Relaxed structures from a DFT study of F on O's site in HfO2 (Pca21)

They can include metastable forms and reference structures, such as a clean host or a free molecule. Learned potentials proposed many of the starting structures, and made any amorphous part.

The perfect supercell (48 Hf and 96 O atoms), relaxed in r2SCAN:
144
Lattice="-5.2461 -10.0602 5.0588 -5.2461 5.0301 -10.1176 5.2461 -5.0301 -10.1176" pbc="T T T"
Hf -0.17 -1.172 -17.704
O -1.405 -4.834 -16.439
O -1.405 0.196 -16.439
O -0.697 -2.162 -15.881
Hf -2.453 -6.202 -15.175
Hf 0.17 -3.858 -15.175
Hf -2.453 -1.172 -15.175
O -3.841 -5.226 -13.91
O -1.218 -4.835 -13.91
O -3.841 -0.196 -13.91
O -1.218 0.195 -13.91
O -4.549 -7.898 -13.352
O -1.926 -7.193 -13.352
O -4.549 -2.868 -13.352
O 0.697 -2.867 -13.352
O -1.926 -2.163 -13.352
Hf -2.794 -8.888 -12.645
Hf -5.416 -6.202 -12.645
Hf -0.17 -6.202 -12.645
Hf -2.794 -3.858 -12.645
Hf 2.452 -3.858 -12.645
Hf -0.17 -1.172 -12.645
Hf -2.794 1.172 -12.645
O -4.028 -10.256 -11.381
O -1.405 -9.864 -11.381
O -4.028 -5.226 -11.381
O 1.218 -5.226 -11.381
O -1.405 -4.834 -11.381
O 3.841 -4.834 -11.381
O -4.028 -0.196 -11.381
O -1.405 0.196 -11.381
O -3.32 -7.898 -10.822
O -5.943 -7.192 -10.823
O -0.697 -7.192 -10.823
O -3.32 -2.868 -10.822
O 1.926 -2.868 -10.822
O -5.943 -2.162 -10.823
O -0.697 -2.162 -10.823
O -3.32 2.162 -10.822
Hf -2.453 -11.232 -10.116
Hf -5.076 -8.888 -10.116
Hf 0.17 -8.888 -10.116
Hf -2.453 -6.202 -10.116
Hf 2.794 -6.202 -10.116
Hf -5.076 -3.858 -10.116
Hf 0.17 -3.858 -10.116
Hf -2.453 -1.172 -10.116
Hf -5.076 1.172 -10.116
O -3.841 -10.256 -8.851
O -1.218 -9.865 -8.851
O -3.841 -5.226 -8.851
O 1.405 -5.226 -8.851
O -6.464 -4.835 -8.851
O -1.218 -4.835 -8.851
O 4.028 -4.835 -8.851
O -3.841 -0.196 -8.851
O -6.464 0.195 -8.851
O -1.218 0.195 -8.851
O -1.926 -12.223 -8.293
O -4.549 -7.898 -8.294
O 0.697 -7.898 -8.294
O -7.172 -7.193 -8.293
O -1.926 -7.193 -8.293
O 3.32 -7.193 -8.293
O -4.549 -2.868 -8.294
O 0.697 -2.868 -8.294
O -7.172 -2.163 -8.293
O -1.926 -2.163 -8.293
O -4.549 2.163 -8.294
Hf -0.17 -11.232 -7.587
Hf -2.794 -8.888 -7.587
Hf 2.452 -8.888 -7.587
Hf -5.416 -6.202 -7.587
Hf -0.17 -6.202 -7.587
Hf -8.04 -3.858 -7.587
Hf -2.794 -3.858 -7.587
Hf 2.452 -3.858 -7.587
Hf -5.416 -1.172 -7.587
Hf -0.17 -1.172 -7.587
Hf -2.794 1.172 -7.587
O -4.028 -10.256 -6.322
O 1.218 -10.256 -6.322
O -1.405 -9.864 -6.322
O -9.274 -5.226 -6.322
O -4.028 -5.226 -6.322
O 1.218 -5.226 -6.322
O -6.651 -4.834 -6.322
O -1.405 -4.834 -6.322
O -4.028 -0.196 -6.322
O -1.405 0.196 -6.322
O -0.697 -12.222 -5.764
O -3.32 -7.898 -5.764
O 1.926 -7.898 -5.764
O -5.943 -7.192 -5.764
O -0.697 -7.192 -5.764
O -8.566 -2.868 -5.764
O -3.32 -2.868 -5.764
O 1.926 -2.868 -5.764
O -5.943 -2.162 -5.764
O -0.697 -2.162 -5.764
O -3.32 2.162 -5.764
Hf 0.17 -13.919 -5.057
Hf -2.453 -11.232 -5.057
Hf -5.076 -8.888 -5.057
Hf 0.17 -8.888 -5.057
Hf -7.699 -6.202 -5.057
Hf -2.453 -6.202 -5.057
Hf -5.076 -3.858 -5.057
Hf 0.17 -3.858 -5.057
Hf -2.453 -1.172 -5.057
O -3.841 -10.256 -3.793
O -1.218 -9.865 -3.792
O -9.087 -5.226 -3.793
O -3.841 -5.226 -3.793
O -6.464 -4.835 -3.792
O -1.218 -4.835 -3.792
O -3.841 -0.196 -3.793
O -1.218 0.195 -3.792
O -1.926 -12.223 -3.234
O -4.549 -7.898 -3.235
O -7.172 -7.193 -3.234
O -1.926 -7.193 -3.234
O -4.549 -2.868 -3.235
O 0.697 -2.868 -3.235
O -1.926 -2.163 -3.234
Hf -2.794 -8.888 -2.528
Hf -5.416 -6.202 -2.528
Hf -0.17 -6.202 -2.528
Hf -2.794 -3.858 -2.528
Hf -0.17 -1.172 -2.528
O -4.028 -10.256 -1.263
O -1.405 -9.864 -1.263
O -4.028 -5.226 -1.263
O -1.405 -4.834 -1.263
O -3.32 -7.898 -0.705
O -5.943 -7.192 -0.705
O -3.32 -2.868 -0.705
O -0.697 -2.162 -0.705
Hf -2.453 -11.232 0.002
Hf -5.076 -8.888 0.001
Hf -2.453 -6.202 0.002
O -3.841 -10.256 1.266
O -3.841 -5.226 1.266
O -4.549 -7.898 1.824

The perfect supercell (32 Hf and 64 O atoms), relaxed in HSE06:
96
Lattice="10.4922 0 0 0 5.0301 10.1176 5.2461 -10.0602 0" pbc="T T T"
Hf 5.416 -8.887 0.007
Hf 10.662 -8.887 0.007
Hf 8.04 -6.203 0.007
Hf 13.286 -6.203 0.007
Hf 5.416 -3.857 0.007
Hf 10.662 -3.857 0.007
Hf 2.794 -1.173 0.007
Hf 8.04 -1.173 0.007
O 6.653 -5.22 1.267
O 11.899 -5.22 1.267
O 4.03 -4.84 1.268
O 9.276 -4.84 1.268
O 1.407 -0.189 1.267
O 6.653 -0.189 1.267
O 4.03 0.19 1.268
O 9.276 0.19 1.268
O 5.949 -7.894 1.818
O 11.195 -7.894 1.818
O 8.572 -7.197 1.818
O 13.819 -7.197 1.818
O 5.949 -2.864 1.818
O 11.195 -2.864 1.818
O 3.326 -2.167 1.818
O 8.572 -2.167 1.818
Hf 5.076 -6.203 2.536
Hf 10.322 -6.203 2.536
Hf 7.698 -3.857 2.536
Hf 12.944 -3.857 2.536
Hf 5.076 -1.173 2.536
Hf 10.322 -1.173 2.536
Hf 2.452 1.173 2.536
Hf 7.698 1.173 2.536
O 6.463 -5.22 3.797
O 11.709 -5.22 3.797
O 3.839 -4.84 3.797
O 9.085 -4.84 3.797
O 1.216 -0.19 3.797
O 6.463 -0.19 3.797
O 3.839 0.19 3.797
O 9.085 0.19 3.797
O 7.166 -7.894 4.348
O 12.412 -7.894 4.348
O 9.789 -7.197 4.347
O 15.035 -7.197 4.347
O 7.166 -2.863 4.348
O 12.412 -2.863 4.348
O 4.543 -2.167 4.347
O 9.789 -2.167 4.347
Hf 8.04 -6.203 5.066
Hf 13.286 -6.203 5.066
Hf 5.416 -3.857 5.065
Hf 10.662 -3.857 5.065
Hf 2.794 -1.173 5.066
Hf 8.04 -1.173 5.066
Hf 5.416 1.173 5.065
Hf 10.662 1.173 5.065
O 6.653 -5.22 6.326
O 11.899 -5.22 6.326
O 9.276 -4.84 6.326
O 14.522 -4.84 6.326
O 6.653 -0.189 6.326
O 11.899 -0.189 6.326
O 4.03 0.19 6.326
O 9.276 0.19 6.326
O 5.949 -2.864 6.877
O 11.195 -2.864 6.877
O 3.326 -2.167 6.877
O 8.572 -2.167 6.877
O 0.703 2.167 6.877
O 5.949 2.167 6.877
O 3.326 2.863 6.877
O 8.572 2.863 6.877
Hf 10.322 -6.203 7.595
Hf 15.568 -6.203 7.595
Hf 7.698 -3.857 7.595
Hf 12.944 -3.857 7.595
Hf 5.076 -1.173 7.595
Hf 10.322 -1.173 7.595
Hf 2.452 1.173 7.595
Hf 7.698 1.173 7.595
O 6.463 -5.22 8.856
O 11.709 -5.22 8.856
O 9.085 -4.84 8.856
O 14.331 -4.84 8.856
O 6.463 -0.19 8.856
O 11.709 -0.19 8.856
O 3.839 0.19 8.856
O 9.085 0.19 8.856
O 7.166 -2.863 9.407
O 12.412 -2.863 9.407
O 4.543 -2.167 9.406
O 9.789 -2.167 9.406
O 1.92 2.167 9.407
O 7.166 2.167 9.407
O 4.543 2.863 9.406
O 9.789 2.863 9.406

The perfect supercell (104 Hf and 208 O atoms), relaxed in HSE06:
312
Lattice="-5.2461 -15.0904 0 0 5.0301 -15.1764 15.7383 0 5.0588" pbc="T T T"
O -3.839 -10.249 -13.908
O -1.216 -4.841 -13.908
O 1.407 -0.189 -13.908
O -1.216 0.189 -13.908
O 0.704 -7.892 -13.359
O -1.919 -7.198 -13.359
O 0.704 -2.862 -13.359
O -1.919 -2.168 -13.359
O 0.704 2.168 -13.359
O 3.327 2.862 -13.359
Hf -2.794 -8.887 -12.64
Hf 2.452 -8.887 -12.64
Hf -0.171 -6.203 -12.64
Hf -2.794 -3.857 -12.64
Hf 2.452 -3.857 -12.64
Hf -0.171 -1.173 -12.64
Hf 5.075 -1.173 -12.64
Hf 2.452 1.173 -12.64
Hf 5.075 3.857 -12.64
O -4.03 -10.249 -11.379
O 1.216 -10.249 -11.379
O -1.407 -9.871 -11.379
O 3.839 -9.871 -11.379
O 1.216 -5.219 -11.379
O 6.462 -5.219 -11.379
O -1.407 -4.841 -11.379
O 3.839 -4.841 -11.379
O 1.216 -0.189 -11.379
O 6.462 -0.189 -11.379
O 3.839 0.189 -11.379
O 9.085 0.189 -11.379
O 11.708 4.841 -11.379
O -3.327 -7.892 -10.83
O 1.919 -7.892 -10.83
O 7.165 -7.892 -10.83
O -0.704 -7.198 -10.83
O 4.542 -7.198 -10.83
O 1.919 -2.862 -10.83
O 7.165 -2.862 -10.83
O -0.704 -2.168 -10.83
O 4.542 -2.168 -10.83
O 9.788 -2.168 -10.83
O 1.919 2.168 -10.83
O 7.165 2.168 -10.83
O 12.411 2.168 -10.83
O 4.542 2.862 -10.83
O 9.788 2.862 -10.83
Hf -2.452 -11.234 -10.11
Hf 0.171 -8.887 -10.11
Hf 5.417 -8.887 -10.11
Hf 10.663 -8.887 -10.11
Hf -2.452 -6.203 -10.11
Hf 2.794 -6.203 -10.11
Hf 8.04 -6.203 -10.11
Hf 0.171 -3.857 -10.11
Hf 5.417 -3.857 -10.11
Hf 10.663 -3.857 -10.11
Hf 2.794 -1.173 -10.11
Hf 8.04 -1.173 -10.11
Hf 13.286 -1.173 -10.11
Hf 0.171 1.173 -10.11
Hf 5.417 1.173 -10.11
Hf 10.663 1.173 -10.11
Hf 8.04 3.857 -10.11
Hf 13.286 3.857 -10.11
O -3.839 -10.249 -8.849
O 1.407 -10.249 -8.849
O 6.653 -10.249 -8.849
O -1.216 -9.871 -8.849
O 4.03 -9.871 -8.849
O 9.276 -9.871 -8.849
O 1.407 -5.219 -8.849
O 6.653 -5.219 -8.849
O 11.899 -5.219 -8.849
O -1.216 -4.841 -8.849
O 4.03 -4.841 -8.849
O 9.276 -4.841 -8.849
O 1.407 -0.189 -8.849
O 6.653 -0.189 -8.849
O 11.899 -0.189 -8.849
O 4.03 0.189 -8.849
O 9.276 0.189 -8.849
O 0.704 -7.892 -8.301
O 5.951 -7.892 -8.301
O 11.197 -7.892 -8.301
O -1.919 -7.198 -8.301
O 3.327 -7.198 -8.301
O 8.574 -7.198 -8.301
O 0.704 -2.862 -8.301
O 5.951 -2.862 -8.301
O 11.197 -2.862 -8.301
O 3.327 -2.168 -8.301
O 8.574 -2.168 -8.301
O 0.704 2.168 -8.301
O 5.951 2.168 -8.301
O 11.197 2.168 -8.301
O 3.327 2.862 -8.301
O 8.574 2.862 -8.301
O 13.82 2.862 -8.301
Hf -0.171 -11.234 -7.581
Hf 5.075 -11.234 -7.581
Hf -2.794 -8.887 -7.581
Hf 2.452 -8.887 -7.581
Hf 7.698 -8.887 -7.581
Hf -0.171 -6.203 -7.581
Hf 5.075 -6.203 -7.581
Hf 10.322 -6.203 -7.581
Hf 2.452 -3.857 -7.581
Hf 7.698 -3.857 -7.581
Hf -0.171 -1.173 -7.581
Hf 5.075 -1.173 -7.581
Hf 10.322 -1.173 -7.581
Hf 2.452 1.173 -7.581
Hf 7.698 1.173 -7.581
Hf 12.945 1.173 -7.581
Hf 15.568 3.857 -7.581
O -4.03 -10.249 -6.32
O 1.216 -10.249 -6.32
O 6.462 -10.249 -6.32
O -1.407 -9.871 -6.32
O 3.839 -9.871 -6.32
O 9.085 -9.871 -6.32
O 1.216 -5.219 -6.32
O 6.462 -5.219 -6.32
O 11.708 -5.219 -6.32
O -1.407 -4.841 -6.32
O 3.839 -4.841 -6.32
O 9.085 -4.841 -6.32
O 1.216 -0.189 -6.32
O 6.462 -0.189 -6.32
O 11.708 -0.189 -6.32
O 3.839 0.189 -6.32
O 9.085 0.189 -6.32
O 14.331 0.189 -6.32
O -3.327 -12.922 -5.771
O -0.704 -12.229 -5.771
O -3.327 -7.892 -5.771
O 1.919 -7.892 -5.771
O 7.165 -7.892 -5.771
O -0.704 -7.198 -5.771
O 4.542 -7.198 -5.771
O 9.788 -7.198 -5.771
O 1.919 -2.862 -5.771
O 7.165 -2.862 -5.771
O 12.411 -2.862 -5.771
O -0.704 -2.168 -5.771
O 4.542 -2.168 -5.771
O 9.788 -2.168 -5.771
O 7.165 2.168 -5.771
O 12.411 2.168 -5.771
O 9.788 2.862 -5.771
O 15.034 2.862 -5.771
Hf -2.452 -11.234 -5.052
Hf 2.794 -11.234 -5.052
Hf 8.04 -11.234 -5.052
Hf 0.171 -8.887 -5.052
Hf 5.417 -8.887 -5.052
Hf 10.663 -8.887 -5.052
Hf -2.452 -6.203 -5.052
Hf 2.794 -6.203 -5.052
Hf 8.04 -6.203 -5.052
Hf 0.171 -3.857 -5.052
Hf 5.417 -3.857 -5.052
Hf 10.663 -3.857 -5.052
Hf 2.794 -1.173 -5.052
Hf 8.04 -1.173 -5.052
Hf 13.286 -1.173 -5.052
Hf 0.171 1.173 -5.052
Hf 5.417 1.173 -5.052
Hf 10.663 1.173 -5.052
O -3.839 -10.249 -3.791
O 1.407 -10.249 -3.791
O 6.653 -10.249 -3.791
O -1.216 -9.871 -3.791
O 4.03 -9.871 -3.791
O 9.276 -9.871 -3.791
O 1.407 -5.219 -3.791
O 6.653 -5.219 -3.791
O 11.899 -5.219 -3.791
O -1.216 -4.841 -3.791
O 4.03 -4.841 -3.791
O 9.276 -4.841 -3.791
O 1.407 -0.189 -3.791
O 6.653 -0.189 -3.791
O 11.899 -0.189 -3.791
O 4.03 0.189 -3.791
O 9.276 0.189 -3.791
O 14.522 0.189 -3.791
O -4.542 -12.922 -3.242
O 0.704 -12.922 -3.242
O -1.919 -12.229 -3.242
O 3.327 -12.229 -3.242
O 8.574 -12.229 -3.242
O 0.704 -7.892 -3.242
O 5.951 -7.892 -3.242
O 11.197 -7.892 -3.242
O -1.919 -7.198 -3.242
O 3.327 -7.198 -3.242
O 8.574 -7.198 -3.242
O 0.704 -2.862 -3.242
O 5.951 -2.862 -3.242
O 11.197 -2.862 -3.242
O 3.327 -2.168 -3.242
O 8.574 -2.168 -3.242
O 13.82 -2.168 -3.242
O 11.197 2.168 -3.242
Hf -2.794 -13.917 -2.522
Hf -0.171 -11.234 -2.522
Hf 5.075 -11.234 -2.522
Hf 10.322 -11.234 -2.522
Hf -2.794 -8.887 -2.522
Hf 2.452 -8.887 -2.522
Hf 7.698 -8.887 -2.522
Hf -0.171 -6.203 -2.522
Hf 5.075 -6.203 -2.522
Hf 10.322 -6.203 -2.522
Hf 2.452 -3.857 -2.522
Hf 7.698 -3.857 -2.522
Hf 12.945 -3.857 -2.522
Hf -0.171 -1.173 -2.522
Hf 5.075 -1.173 -2.522
Hf 10.322 -1.173 -2.522
Hf 7.698 1.173 -2.522
Hf 12.945 1.173 -2.522
O 1.216 -10.249 -1.261
O 6.462 -10.249 -1.261
O -1.407 -9.871 -1.261
O 3.839 -9.871 -1.261
O 9.085 -9.871 -1.261
O 1.216 -5.219 -1.261
O 6.462 -5.219 -1.261
O 11.708 -5.219 -1.261
O -1.407 -4.841 -1.261
O 3.839 -4.841 -1.261
O 9.085 -4.841 -1.261
O 1.216 -0.189 -1.261
O 6.462 -0.189 -1.261
O 11.708 -0.189 -1.261
O 3.839 0.189 -1.261
O 9.085 0.189 -1.261
O 14.331 0.189 -1.261
O -3.327 -12.922 -0.712
O 1.919 -12.922 -0.712
O 7.165 -12.922 -0.712
O -0.704 -12.229 -0.712
O 4.542 -12.229 -0.712
O 9.788 -12.229 -0.712
O 1.919 -7.892 -0.712
O 7.165 -7.892 -0.712
O -0.704 -7.198 -0.712
O 4.542 -7.198 -0.712
O 9.788 -7.198 -0.712
O 1.919 -2.862 -0.712
O 7.165 -2.862 -0.712
O 12.411 -2.862 -0.712
O -0.704 -2.168 -0.712
O 4.542 -2.168 -0.712
O 9.788 -2.168 -0.712
Hf 0.171 -13.917 0.007
Hf 5.417 -13.917 0.007
Hf -2.452 -11.234 0.007
Hf 2.794 -11.234 0.007
Hf 8.04 -11.234 0.007
Hf 0.171 -8.887 0.007
Hf 5.417 -8.887 0.007
Hf 10.663 -8.887 0.007
Hf 2.794 -6.203 0.007
Hf 8.04 -6.203 0.007
Hf 0.171 -3.857 0.007
Hf 5.417 -3.857 0.007
Hf 10.663 -3.857 0.007
Hf 2.794 -1.173 0.007
Hf 8.04 -1.173 0.007
Hf 13.286 -1.173 0.007
O -1.216 -14.901 1.268
O 1.407 -10.249 1.268
O 6.653 -10.249 1.268
O 4.03 -9.871 1.268
O 9.276 -9.871 1.268
O 6.653 -5.219 1.268
O 11.899 -5.219 1.268
O 4.03 -4.841 1.268
O 9.276 -4.841 1.268
O 6.653 -0.189 1.268
O 11.899 -0.189 1.268
O 9.276 0.189 1.268
O 14.522 0.189 1.268
O 5.951 -12.922 1.817
O 3.327 -12.229 1.817
O 8.574 -12.229 1.817
O 5.951 -7.892 1.817
O 11.197 -7.892 1.817
O 3.327 -7.198 1.817
O 8.574 -7.198 1.817
O 5.951 -2.862 1.817
O 11.197 -2.862 1.817
O 8.574 -2.168 1.817
O 13.82 -2.168 1.817
Hf 7.698 -13.917 2.537
Hf 5.075 -11.234 2.537
Hf 10.322 -11.234 2.537
Hf 7.698 -8.887 2.537
Hf 10.322 -6.203 2.537
Hf 7.698 -3.857 2.537
Hf 12.945 -3.857 2.537
Hf 10.322 -1.173 2.537
O 11.708 -10.249 3.798
O 9.085 -9.871 3.798
O 11.708 -5.219 3.798
O 14.331 0.189 3.798
O 9.788 -12.229 4.346
O 12.411 -7.892 4.346

A periodic cell (1 F, 48 Hf and 95 O atoms, net moment 1 μB), relaxed in HSE06:
144
Lattice="-5.2461 -10.0602 5.0588 -5.2461 5.0301 -10.1176 5.2461 -5.0301 -10.1176" pbc="T T T"
Hf -0.164 -1.163 -17.7
O -1.4 -4.826 -16.457
O -1.407 0.193 -16.439
O -0.72 -2.171 -15.898
Hf -2.428 -6.214 -15.204
Hf 0.166 -3.858 -15.181
Hf -2.46 -1.175 -15.184
O -3.828 -5.231 -13.922
O -1.222 -4.838 -13.919
O -3.85 -0.2 -13.922
O -1.227 0.185 -13.913
O -1.913 -7.211 -13.435
O -4.533 -2.868 -13.382
O 0.703 -2.861 -13.369
O -1.921 -2.169 -13.365
O -4.537 -7.89 -13.349
Hf -0.175 -6.213 -12.667
Hf -2.774 -8.858 -12.608
Hf -5.409 -6.219 -12.607
Hf -2.782 -3.857 -12.622
Hf 2.448 -3.864 -12.646
Hf -0.178 -1.177 -12.639
Hf -2.797 1.169 -12.649
O -4.04 -10.244 -11.371
O -1.43 -9.922 -11.374
O -4.027 -5.195 -11.395
O 1.229 -5.246 -11.399
O -1.376 -4.854 -11.38
O 3.847 -4.831 -11.383
O -4.029 -0.186 -11.39
O -1.401 0.196 -11.383
O -0.764 -7.333 -11.007
O -3.335 -7.876 -10.812
O -5.961 -7.2 -10.822
O -3.326 -2.851 -10.835
O 1.914 -2.86 -10.844
O -5.956 -2.178 -10.845
O -0.71 -2.169 -10.832
O -3.325 2.174 -10.841
Hf -2.469 -11.245 -10.108
Hf -5.071 -8.885 -10.103
Hf 0.165 -8.888 -10.114
Hf -2.358 -6.208 -10.052
Hf 2.803 -6.195 -10.122
Hf -5.069 -3.871 -10.114
Hf 0.169 -3.883 -10.125
Hf -2.444 -1.17 -10.107
Hf -5.071 1.179 -10.122
O 1.432 -5.166 -8.868
O 4.042 -4.841 -8.853
O -3.848 -0.172 -8.867
O -6.47 0.201 -8.868
O -1.203 0.21 -8.859
O -3.849 -10.257 -8.848
O -1.228 -9.865 -8.847
O -3.864 -5.232 -8.842
O -6.474 -4.835 -8.85
O -1.31 -4.627 -8.795
O -1.919 -12.227 -8.293
O -4.544 -7.905 -8.279
O 0.702 -7.89 -8.314
O -7.165 -7.198 -8.299
O -1.913 -7.182 -8.256
O 3.322 -7.184 -8.304
O -4.546 -2.85 -8.316
O 0.709 -2.843 -8.304
O -7.168 -2.162 -8.309
O -1.963 -2.093 -8.258
O -4.542 2.179 -8.314
Hf -0.172 -6.112 -7.75
Hf -0.173 -11.241 -7.594
Hf -2.798 -8.897 -7.583
Hf 2.441 -8.869 -7.598
Hf -5.421 -6.2 -7.589
Hf -8.041 -3.856 -7.586
Hf -2.821 -3.835 -7.57
Hf 2.459 -3.84 -7.571
Hf -5.417 -1.155 -7.609
Hf -0.178 -1.177 -7.588
Hf -2.795 1.168 -7.589
O 1.24 -10.283 -6.327
O -4.014 -10.24 -6.323
O -1.374 -9.839 -6.304
O -9.278 -5.222 -6.316
O -4.059 -5.205 -6.304
O 1.208 -5.23 -6.346
O -1.421 -4.928 -6.31
O -6.664 -4.839 -6.318
O -4.03 -0.193 -6.335
O -1.407 0.193 -6.32
O -0.697 -12.217 -5.769
O -3.282 -7.875 -5.77
O 1.879 -7.899 -5.775
O -5.937 -7.19 -5.764
F -0.681 -7.241 -5.751
O -8.573 -2.865 -5.785
O 1.914 -2.867 -5.764
O -5.943 -2.161 -5.806
O -0.713 -2.19 -5.783
O -3.338 2.168 -5.785
O -3.326 -2.87 -5.744
Hf -2.449 -11.242 -5.051
Hf -5.066 -8.879 -5.055
Hf 0.165 -3.877 -5.067
Hf -2.451 -1.173 -5.06
Hf 0.182 -13.914 -5.046
Hf 0.236 -9.007 -5.012
Hf -7.698 -6.199 -5.045
Hf -2.54 -6.15 -5.015
Hf -5.099 -3.839 -5.047
O -3.824 -10.236 -3.796
O -1.197 -9.891 -3.774
O -9.066 -5.202 -3.78
O -3.849 -5.209 -3.777
O -6.45 -4.844 -3.779
O -1.225 -4.849 -3.795
O -3.838 -0.183 -3.812
O -1.215 0.187 -3.795
O -4.525 -7.877 -3.254
O -1.9 -7.213 -3.286
O -4.523 -2.854 -3.267
O 0.7 -2.869 -3.252
O -1.915 -12.228 -3.245
O -7.164 -7.204 -3.243
O -1.916 -2.16 -3.239
Hf -2.787 -8.887 -2.524
Hf -5.434 -6.214 -2.507
Hf -0.169 -6.212 -2.521
Hf -2.792 -3.835 -2.511
Hf -0.165 -1.173 -2.527
O -4.032 -10.253 -1.264
O -1.414 -9.876 -1.254
O -4.039 -5.214 -1.261
O -1.409 -4.847 -1.271
O -3.332 -7.888 -0.727
O -5.957 -7.214 -0.705
O -3.328 -2.86 -0.708
O -0.71 -2.167 -0.723
Hf -2.462 -11.234 0.011
Hf -5.078 -8.895 0.001
Hf -2.456 -6.203 0.003
O -3.844 -10.253 1.27
O -3.845 -5.226 1.269
O -4.543 -7.894 1.809
